Relaxed structures: amorphous As35Ge23Ag5Se37

A learned potential made each cell by melting and quenching, and DFT then relaxed it at 0 K.

A cell of the glass, with its volume free (5 Ag, 35 As, 23 Ge and 37 Se atoms), relaxed in r2SCAN+rVV10:
100
Lattice="13.7462 0 0 0 13.7462 0 0 0 13.7462" pbc="T T T"
Ge 10.721 5.399 0.043
Se 12.61 3.912 0.052
Se 7.035 8.054 0.074
Se 4.494 2.092 0.221
Ge 13.028 8.207 0.418
Ge 12.954 10.65 0.563
Se 0.081 0.674 0.748
Ge 6.641 12.677 0.791
As 8.818 4.089 0.91
Se 10.832 11.47 1.142
Ge 7.268 5.981 1.185
Ge 11.693 1.906 1.283
Se 1.424 7.602 1.294
As 4.033 10.517 1.347
As 4.984 5.183 1.353
Se 11.172 7.209 1.568
Se 0.832 11.454 2.048
Se 1.907 3.73 2.055
As 4.273 12.901 2.143
Se 8.188 0.191 2.219
As 5.563 2.94 2.24
As 6.246 10.208 2.375
Ge 13.506 4.957 2.547
Ge 2.152 9.537 2.587
Ag 2.106 0.653 2.717
As 4.132 6.59 3.133
Se 8.028 6.776 3.286
Ge 6.01 8.061 3.598
Ge 3.46 2.9 3.687
Se 12.347 3.001 3.701
Se 11.953 12.733 4.007
As 5.307 11.778 4.082
Ge 7.529 12.835 4.224
As 13.17 8.696 4.309
Se 8.655 10.699 4.44
As 0.467 1.792 4.723
As 1.788 9.06 5.011
As 6.028 1.906 5.095
As 4.33 5.091 5.075
Se 13.505 6.372 5.089
Se 9.67 1.852 5.217
As 6.678 4.288 5.396
As 10.149 7.822 5.366
Ge 10.715 11.304 5.405
Se 1.878 11.379 5.584
Se 5.438 8.823 5.774
Ge 3.601 1.381 5.892
As 13.077 13.736 5.879
As 11.371 5.695 6.064
As 7.837 0.595 6.178
As 11.876 9.309 6.315
As 4.126 7.045 6.724
As 11.106 1.04 6.984
Se 8.615 8.172 7.179
Ag 0.723 2.58 7.256
Se 5.487 12.585 7.306
Se 10.268 12.573 7.426
Se 3.312 3.193 7.577
As 6.558 4.158 7.871
Ag 5.375 1.457 8.046
Ge 2.022 10.997 7.956
Se 8.989 4.402 8.052
Se 11.899 6.43 8.321
As 5.756 6.466 8.475
Ge 9.543 6.617 8.686
As 3.736 9.409 8.66
Se 0.165 9.742 8.662
Se 2.1 13.29 8.749
As 7.028 11.569 8.76
Se 1.646 6.051 9.005
Se 12.884 2.907 9.371
As 7.787 0.032 9.58
Ge 3.865 5.553 9.898
As 4.986 10.903 10.114
Ge 1.743 8.453 10.18
Ag 4.494 3.133 10.373
As 12.807 0.744 10.47
Ge 3.743 12.994 10.464
As 5.636 0.829 10.714
Ge 0.269 4.662 10.856
Se 9.119 7.275 10.936
As 9.698 12.767 10.867
Se 9.693 2.723 11.004
Se 6.538 4.569 11.347
As 11.437 9.897 11.313
As 11.143 6.034 11.465
Se 2.064 3.079 11.68
As 12.807 7.848 11.74
Ge 5.856 7.914 11.665
Se 3.55 6.842 11.918
Se 13.254 11.288 12.017
As 10.83 0.92 12.108
Ge 0.853 1.012 12.248
Se 4.78 10.163 12.34
Se 8.284 11.546 12.377
Se 2.519 13.001 12.509
Ge 7.888 3.077 12.557
Ge 6.453 1.026 13.067
As 9.833 9.914 13.35
Ag 2.936 4.81 13.525

A cell of the glass, with its volume free (5 Ag, 35 As, 23 Ge and 37 Se atoms), relaxed in r2SCAN+rVV10:
100
Lattice="13.7778 0 0 0 13.7778 0 0 0 13.7778" pbc="T T T"
Se 9.065 5.875 0.024
As 10.747 11.288 0.079
Se 2.941 12.016 0.128
As 9.447 2.546 0.162
As 6.107 0.711 0.302
As 12.826 3.776 0.329
As 8.563 0.174 0.362
Ag 3.741 4.221 0.505
As 6.577 10.083 0.48
As 13.243 11.577 0.516
Ge 5.237 12.182 0.67
As 0.66 6.931 0.885
As 10.906 7.132 0.928
As 1.287 4.534 1.089
Se 12.557 0.063 1.204
Ge 7.331 3.119 1.433
Se 5.269 6.41 2.015
Ge 5.304 8.845 2.293
Se 10.194 10.944 2.413
As 10.283 2.843 2.552
Se 3.04 9.236 2.639
Ge 2.577 11.668 2.643
Se 4.563 2.939 2.74
Se 13.69 10.753 2.714
As 8.806 0.808 2.796
As 8.683 4.712 2.863
Ge 10.925 13.245 2.864
Ag 7.785 11.653 3.026
Se 5.381 12.509 3.031
Ag 13.336 8.206 3.25
As 0.629 4.237 3.455
Se 8.334 7.953 3.591
Se 1.613 6.367 4.021
Ge 2.644 2.93 4.17
Ge 5.347 5.255 4.178
As 6.529 9.302 4.426
Se 11.584 6.555 4.456
As 1.909 0.64 4.997
Se 13.358 1.303 5.026
As 7.478 4.163 4.962
As 11.894 13.141 5.165
Ge 8.403 12.889 5.326
Se 5.108 7.563 5.54
As 9.786 7.822 5.528
Se 1.905 9.273 5.815
As 3.859 4.189 5.905
As 6.24 0.314 5.988
Se 10.109 0.808 5.954
Ge 1.938 5.644 6.323
Se 0.225 10.837 6.359
Ge 8.392 5.924 6.485
Se 0.177 4.116 6.701
Se 5.262 11.974 6.685
Ge 11.978 5.562 6.777
Se 8.89 10.977 6.787
As 2.998 1.344 7.219
Ge 6.416 6.983 7.506
Ge 1.431 7.704 7.559
Ag 5.415 3.334 7.996
Se 12.868 7.58 7.964
Ge 3.426 12.814 7.96
Se 6.626 1.08 8.291
Ge 1.231 11.774 8.282
Se 9.576 4.991 8.383
Ge 13.228 13.525 8.631
As 8.907 1.712 8.74
Se 4.184 9.668 8.665
Se 4.896 5.74 8.786
Se 1.228 1.64 8.855
Ge 8.106 10.52 8.965
Ge 6.353 8.807 9.137
Se 9.867 8.931 9.31
As 9.926 13.32 9.455
As 2.526 8.248 9.695
As 12.728 10.398 10.186
As 7.937 4.875 10.314
As 1.438 10.451 10.349
Se 12.025 2.435 10.374
Se 3.947 12.896 10.364
Ag 13.196 7.005 10.583
Ge 2.726 1.081 10.724
Se 4.22 2.898 10.656
Se 8.116 12.227 10.651
Se 1.113 4.857 10.761
As 8.41 2.537 11.007
Se 13.084 12.83 11.066
Ge 9.002 8.074 11.341
As 6.465 7.746 11.358
As 11.045 0.505 11.488
As 9.905 5.793 11.506
Ge 6.14 2.11 11.979
Ge 13.772 3.089 11.95
Ge 3.185 5.707 12.038
As 12.947 9.079 12.155
Se 5.339 9.678 12.234
Se 1.432 1.298 12.705
As 10.673 8.976 13.033
Se 6.153 4.225 13.234
As 12.596 6.08 13.197
Se 2.338 7.717 13.21

A cell of the glass, with its volume free (5 Ag, 35 As, 23 Ge and 37 Se atoms), relaxed in r2SCAN+rVV10:
100
Lattice="13.7857 0 0 0 13.7857 0 0 0 13.7857" pbc="T T T"
As 6.568 13.768 0.016
As 10.679 10.176 0.206
Se 11.239 3.448 0.291
Ge 6.177 2.396 0.441
Ge 9.086 2.451 0.419
Ge 3.802 3.111 0.416
As 8.958 13.738 0.521
Se 12.557 13.681 0.582
As 2.163 5.892 0.667
Ge 0.238 11.739 0.659
As 12.962 9.4 0.875
As 7.168 9.363 0.96
Se 9.751 6.66 1.202
Ag 3.782 8.254 1.222
As 3.825 11.231 1.395
As 9.425 8.96 1.945
As 1.976 12.747 2.106
Ge 5.636 12.821 2.111
Se 7.634 3.224 2.19
As 2.59 3.978 2.373
Ge 11.306 3.932 2.66
As 12.626 0.082 3.009
As 8.91 13.741 3.03
Se 4.695 4.807 3.205
As 13.162 8.432 3.226
Se 13.434 4.709 3.349
Se 7.419 11.741 3.308
As 9.665 5.687 3.432
As 10.847 12.14 3.363
Se 4.689 0.76 3.496
Se 3.166 8.295 3.679
As 11.059 1.804 3.869
Se 6.922 7.431 3.852
Ge 5.465 9.49 3.874
Se 1.832 11.428 4.106
Ge 11.117 7.48 4.482
As 6.636 1.442 4.688
As 13.439 10.471 4.656
Ge 3.862 6.341 4.842
Se 1.391 1.749 4.964
Ge 13.082 3.015 5.091
Se 9.426 8.881 5.501
Se 10.433 12.46 5.711
Se 1.821 5.7 5.884
Ge 5.9 7.206 6.017
As 0.347 0.006 6.228
Ag 7.623 11.789 6.169
Se 12.281 6.488 6.318
Se 0.957 9.225 6.261
Se 5.629 9.548 6.404
As 9.324 1.656 6.542
Se 9.811 4.005 6.558
Se 6.105 0.146 6.669
As 10.939 10.197 6.825
As 2.575 12.995 7.06
As 13.468 3.601 7.637
Se 4.235 3.534 7.684
Se 7.18 6.066 7.726
Ge 1.581 10.863 7.859
Ge 2.635 5.45 8.111
Ge 10.946 0.909 8.238
Ge 7.431 1.605 8.188
Ge 11.681 7.878 8.247
As 13.371 1.218 8.293
Se 9.105 10.752 8.354
Ge 11.199 4.113 8.509
Se 13.191 11.622 8.658
Se 3.922 7.299 8.897
Ge 6.305 3.99 9.09
Se 0.22 7.751 9.198
As 2.291 0.038 9.385
Ge 2.791 2.469 9.419
Ge 9.863 12.802 9.394
Ag 6.738 8.016 9.473
Ge 2.828 9.422 9.546
As 1.17 4.277 9.695
Se 5.17 10.312 9.676
Se 10.862 6.051 9.813
Se 7.823 0.015 10.042
Se 10.483 2.469 10.033
Se 4.61 13.683 10.115
Ge 12.977 11.174 10.979
Ag 13.215 5.739 11.173
As 4.324 1.979 11.294
As 13.442 8.69 11.367
Se 10.938 12.383 11.469
As 8.201 8.333 11.651
As 1.938 9.429 11.902
Ge 5.335 10.373 12.072
As 10.575 8.438 12.191
As 1.376 11.82 12.21
Se 7.621 3.229 12.473
As 7.72 10.582 12.593
Se 4.824 8.051 12.698
Se 3.784 5.043 12.83
Se 2.546 1.525 12.924
As 3.959 12.178 12.945
As 6.955 7.211 13.538
Se 0.134 4.946 13.573
Ag 12.05 6.731 13.6

A cell of the glass, with its volume free (5 Ag, 35 As, 23 Ge and 37 Se atoms), relaxed in r2SCAN+rVV10:
100
Lattice="13.7789 0 0 0 13.7789 0 0 0 13.7789" pbc="T T T"
Ge 4.05 4.128 0.192
As 12.676 7.484 0.182
As 10.827 10.605 0.315
Se 5.559 0.809 0.677
As 0.942 2.304 0.778
Ge 7.488 2.317 0.817
As 9.521 5.261 0.878
As 9.064 8.995 1.059
Se 9.667 12.619 1.069
As 13.382 0.32 1.232
As 11.076 3.268 1.161
Se 0.199 5.734 1.171
Ge 3.625 7.179 1.614
As 0.224 9.08 1.587
As 10.735 7.281 1.746
Se 6.085 7.777 1.99
Se 12.234 10.582 2.323
Ge 5.839 10.91 2.437
As 2.644 0.471 2.693
Ge 6.07 13.471 2.751
Se 4.087 4.943 2.875
As 1.849 11.953 3.329
Se 11.952 3.363 3.422
As 8.052 4.387 3.403
Ge 12.964 1.11 3.464
Se 8.187 0.567 3.621
Ge 6.138 6.035 3.626
As 2.91 8.616 4.094
Ag 11.446 8.701 4.087
Se 7.611 10.648 4.203
As 3.917 10.882 4.156
Se 4.545 0.873 4.256
As 10.012 5.483 4.521
As 1.367 1.419 4.613
Se 11.628 13.347 4.692
As 7.616 2.418 5.028
Se 13.512 7.283 5.032
Se 9.167 7.71 5.169
As 0.892 9.329 5.39
As 1.57 12.935 5.605
As 9.96 2.213 5.933
As 6.103 7.113 5.909
As 6.259 9.715 5.903
Se 3.71 7.385 5.982
Ge 4.183 12.74 6.167
Se 13.633 3.609 6.291
Se 11.871 10.585 6.291
Se 3.733 4.027 6.653
As 9.667 4.543 6.735
Ge 12.916 12.855 6.709
Ge 11.983 4.862 7.45
Ge 9.397 8.27 7.549
As 8.013 10.325 7.606
Ge 1.715 3.621 7.808
Se 9.285 0.784 7.857
As 13.189 6.971 7.856
Ge 1.646 9.096 7.865
Ge 11.686 8.905 7.959
Se 3.633 10.565 8.007
Ge 4.019 0.691 8.104
Se 1.668 1.348 8.624
Ge 4.759 2.977 8.555
Se 6.884 4.024 8.811
Ge 11.22 13.236 8.854
Se 4.766 7.116 9.122
Se 8.774 6.794 9.347
Ge 2.433 7.152 9.322
Se 6.673 9.651 9.498
Se 11.504 3.806 9.552
As 0.484 10.385 9.695
Ag 8.333 2.137 9.87
As 1.695 4.813 9.989
Se 5.054 13.374 10.008
As 3.259 11.827 10.117
As 12.078 9.399 10.325
Ge 10.744 5.916 10.444
As 12.866 7.061 10.485
As 5.656 5.43 10.616
As 3.797 3.776 10.728
Se 12.082 0.719 10.859
Ag 13.692 3.07 11.002
Se 9.75 11.778 11.042
Ge 0.612 13.464 11.026
As 1.77 8.895 11.27
Ge 7.909 10.276 11.394
As 4.034 9.945 11.589
Se 9.697 4.727 12.214
Se 8.674 1.5 12.348
Se 1.746 1.54 12.413
Se 8.657 8.242 12.516
Se 13.385 11.848 12.687
Ge 8.555 12.985 12.736
Se 6.567 11.689 12.769
Se 3.763 6.44 12.902
Ag 6.365 7.071 13.062
Se 6.416 4.23 13.416
Ge 1.123 10.238 13.371
Ag 11.269 0.882 13.597
As 13.083 3.955 13.604
Se 3.379 10.905 13.745

A cell of the glass, with its volume free (5 Ag, 35 As, 23 Ge and 37 Se atoms), relaxed in r2SCAN+rVV10:
100
Lattice="13.8774 0 0 0 13.8774 0 0 0 13.8774" pbc="T T T"
As 9.137 10.299 0.136
Ag 7.723 0.698 0.532
Ge 5.376 7.084 0.489
Se 12.406 5.094 0.692
Ge 0.715 1.935 0.913
Se 5.155 3.373 0.906
Se 10.353 8.34 0.939
Se 5.829 9.272 1.344
Se 9.806 13.396 1.867
Ge 4.375 5.418 2.143
As 11.89 9.763 2.159
Ge 10.978 1.701 2.291
Ge 0.402 12.688 2.252
Se 2.867 13.396 2.475
Se 13.336 1.104 2.992
As 6.432 0.806 3.198
Se 6.525 5.942 3.287
Se 13.113 8.025 3.294
As 7.878 2.824 3.47
As 8.025 10.536 3.567
Ag 4.948 8.298 3.701
Se 2.587 9.618 3.698
Ge 8.222 13.012 3.684
As 11.389 6.444 3.933
As 10.417 10.162 4.12
As 9.421 7.894 4.292
Ge 3.071 11.796 4.255
Se 2.543 2.955 4.552
As 9.918 1.872 4.673
As 6.416 4.205 4.972
Se 2.004 6.595 5.295
Ge 5.291 0.428 5.369
Se 5.174 11.904 5.399
Ge 11.504 12.495 5.64
As 12.895 4.056 5.735
Se 1.461 12.926 5.687
As 9.244 13.698 5.743
Ge 2.914 0.944 5.824
As 7.764 10.252 6.087
Se 6.075 8.402 6.159
Ag 3.308 8.868 6.185
Se 8.326 4.886 6.283
As 11.841 6.186 6.344
Ge 2.403 4.486 6.355
Se 13.71 9.718 6.563
Ge 0.099 7.367 6.674
As 9.629 8.605 6.652
As 11.063 2.728 6.799
As 12.46 0.752 7.138
Se 6.453 1.503 7.158
Ge 7.819 7.038 7.191
Se 0.465 4.066 7.671
Se 4.23 4.763 7.844
Se 10.853 11.424 7.816
Se 2.824 1.224 8.2
Se 3.072 10.399 8.282
As 10.705 13.722 8.609
As 4.797 2.524 8.652
Ge 0.854 9.622 8.755
Se 0.743 7.23 8.958
Ag 0.116 1.684 9.116
Se 7.099 10.074 9.082
Ge 7.688 12.598 9.081
Se 7.638 6.582 9.564
Se 5.187 12.785 9.592
Se 8.269 3.17 9.82
As 11.89 4.471 9.889
As 10.499 2.445 10.191
As 8.719 8.641 10.194
Ge 4.834 10.415 10.168
Se 12.229 13.458 10.45
As 0.193 10.992 10.692
As 13.689 3.353 11.194
Se 11.029 6.217 11.3
Ge 5.939 0.726 11.393
As 12.023 9.808 11.472
As 1.094 5.425 11.58
Ag 5.91 5.616 11.634
Se 8.275 12.792 11.573
Se 3.486 1.936 11.704
As 7.115 3.152 11.912
As 1.655 9.311 11.963
Ge 10.529 13.433 12.199
As 4.237 7.653 12.252
Ge 7.737 8.863 12.465
As 2.147 12.87 12.529
Ge 10.506 2.05 12.66
Ge 4.141 4.132 12.734
Ge 12.982 6.421 12.67
As 5.394 9.772 12.657
As 13.445 8.776 13.245
As 11.287 11.348 13.298
Se 7.685 6.613 13.367
Ge 12.7 2.965 13.464
Se 5.596 13.312 13.477
Se 2.035 4.907 13.705
Se 2.448 10.826 13.73
Se 0.101 13.565 13.674
As 8.614 3.036 13.763
As 3.512 0.646 13.869

A cell of the glass, with its volume free (5 Ag, 35 As, 23 Ge and 37 Se atoms), relaxed in r2SCAN+rVV10:
100
Lattice="13.8337 0 0 0 13.8337 0 0 0 13.8337" pbc="T T T"
As 4.123 10.585 0.151
Se 10.426 11.051 0.3
Se 4.69 12.883 0.336
Ge 2.362 13.444 0.295
Ge 6.604 4.247 0.409
As 6.334 9.642 0.397
As 5.407 7.291 0.597
As 6.971 1.728 0.661
Ge 4.049 3.448 0.691
Ge 2.914 7.276 0.657
As 0.72 10.243 0.692
Se 2.001 1.814 0.952
Ge 12.182 9.543 1
Ag 0.093 4.641 1.335
As 8.503 3.375 1.81
Se 2.626 5.167 1.856
Se 1.085 12.236 1.971
Se 1.417 8.446 2.18
Se 11.479 0.532 2.318
Ge 10.405 12.256 2.303
As 5.131 1.97 2.393
Se 8.028 12.415 2.389
As 8.71 8.104 2.606
Se 5.293 7.378 2.995
Ge 10.939 8.912 3.039
Ag 7.025 9.965 3.305
Se 4.343 10.575 3.406
Se 13.633 2.982 3.618
As 6.854 3.248 3.642
Ge 11.108 5.094 3.832
As 7.883 0.529 3.902
As 1.585 1.263 4.128
Se 11.389 11.068 4.072
Ge 6.348 5.549 4.169
As 8.796 6.296 4.212
Se 12.229 7.434 4.429
Ag 3.121 5.644 4.536
As 3.983 12.411 4.857
Se 3.218 2.813 5.001
Ge 2.948 8.943 5.158
As 6.295 13.091 5.383
Se 9.429 0.399 5.779
Ge 13.68 3.977 5.798
As 7.83 11.16 5.755
Se 0.909 6.165 5.891
Se 5.2 5.713 6.138
Se 0.818 9.929 6.062
Se 11.355 4.297 6.208
As 8.836 7.492 6.345
Se 1.046 0.536 6.416
As 6.277 9.366 6.415
As 4.188 10.712 6.611
As 11.299 7.45 6.794
Ge 1.69 2.768 6.943
As 8.05 1.961 7.126
Se 11.219 9.844 7.091
As 5.84 0.747 7.228
Se 8.285 5.691 7.842
As 8.591 11.447 8.115
Ge 1.592 6.022 8.237
Se 3.267 7.782 8.315
Ge 1.674 9.675 8.271
As 3.172 11.616 8.703
As 2.776 3.93 8.815
As 6.985 9.645 8.807
Se 13.208 12.489 8.771
Ge 7.034 13.214 8.923
Ge 12.181 10.383 9.19
As 13.297 6.888 9.278
Se 8.503 1.255 9.396
Se 13.181 2.213 9.415
Ge 7.909 7.37 9.502
As 11.669 4.015 9.999
As 0.185 9.075 10.147
As 2.533 0.731 10.322
As 4.741 10.482 10.29
Se 10.046 7.77 10.38
As 11.753 13.317 10.534
Se 10.503 11.148 10.673
Ge 1.328 2.95 10.79
Ag 4.184 7.359 10.932
Se 5.777 12.593 10.869
As 13.467 5.297 11.142
Se 4.52 1.639 11.301
As 6.624 6.815 11.549
Se 6.656 4.341 11.686
Ge 4.071 4.003 11.881
Ag 2.526 10.234 11.944
As 1.568 12.837 11.897
Se 7.387 9.766 12.062
Ge 11.074 3.222 12.251
Se 2.014 7.467 12.345
Ge 8.948 7.769 12.639
As 13.031 12.563 12.57
Se 9.87 1.182 12.675
Se 12.049 8.278 12.841
Se 13.152 2.6 13.341
Se 10.241 5.087 13.436
Ge 12.558 5.982 13.477
Ge 11.944 0.594 13.809
